Relaxed point defects in NiGe2 (Cmce)

Each is one defect in a periodic cell, named by the atoms that it adds and removes. Nearby atoms may have rearranged, and its site needn't be the most stable one. Unless it was free, the lattice is the bulk crystal's, which may come from another functional.

One interstitial N atom (Ge48NNi24), relaxed in r2SCAN with the lattice free:
73
Lattice="-10.8535 -0.0867 -0.0074 -5.3612 8.6017 -5.7407 0.1231 17.2803 -22.9623" pbc="T T T"
Ge -13.411 24.367 -27.249
Ge -8.008 24.39 -27.249
Ge -10.684 23.842 -26.722
Ni -14.895 22.936 -25.838
Ni -6.549 22.96 -25.839
Ge -10.705 22.052 -24.945
Ge -13.44 21.539 -24.408
Ge -8.02 21.555 -24.419
Ge -10.772 19.165 -23.888
Ge -5.29 22.11 -23.863
Ni -1.16 17.271 -22.959
Ni -4.071 20.137 -22.934
Ni -6.587 20.158 -22.914
Ge -5.33 18.133 -22.061
Ge -8.004 18.549 -21.614
Ge -13.46 18.601 -21.503
Ge -10.818 17.962 -21.017
Ni -6.551 17.204 -20.09
Ni -4.065 17.281 -20.075
Ge -10.814 16.259 -19.18
Ge -8.056 15.829 -18.69
Ge -2.632 15.844 -18.641
Ge -5.31 16.345 -18.121
Ni -6.602 14.379 -17.302
Ni -4.088 14.338 -17.194
Ni -9.491 17.176 -17.209
Ge -5.391 12.337 -16.37
Ge -10.699 15.221 -16.341
Ge -8.034 12.856 -15.834
Ge -2.526 13.149 -15.798
Ge -8 15.742 -15.789
Ge -13.427 15.76 -15.792
Ge -5.336 15.282 -15.296
Ge -10.783 12.353 -15.235
Ni -4.174 11.053 -14.438
Ni -9.396 14.295 -14.394
Ni -11.853 14.457 -14.353
Ni -6.601 11.536 -14.344
N -3.385 12.755 -14.138
Ge -5.141 13.451 -13.572
Ge -10.834 10.553 -13.455
Ge -2.657 10.002 -12.895
Ge -8.092 10.081 -12.929
Ge -7.967 12.931 -12.885
Ge -13.182 13.159 -12.67
Ge -5.392 10.566 -12.388
Ge -10.604 13.46 -12.397
Ni -6.643 8.603 -11.494
Ni -12.059 11.384 -11.495
Ni -9.549 11.452 -11.477
Ge -10.786 9.444 -10.582
Ge -13.514 9.922 -10.06
Ge -8.082 10.011 -10.038
Ge -5.354 9.509 -9.526
Ni -12.043 8.56 -8.604
Ni -9.537 8.556 -8.622
Ge -5.314 7.75 -7.727
Ge -8.069 7.23 -7.17
Ge -2.632 7.184 -7.202
Ge -10.811 7.651 -6.639
Ni -14.975 8.476 -5.793
Ni -12.104 5.706 -5.674
Ni -9.581 5.69 -5.736
Ge -10.848 3.694 -4.895
Ge -5.386 6.606 -4.838
Ge -8.143 4.186 -4.258
Ge -2.706 4.281 -4.305
Ge -5.431 3.719 -3.769
Ni -9.618 2.798 -2.896
Ni -1.263 2.874 -2.878
Ge -5.442 1.941 -1.953
Ge -8.149 1.424 -1.434
Ge -2.739 1.481 -1.441
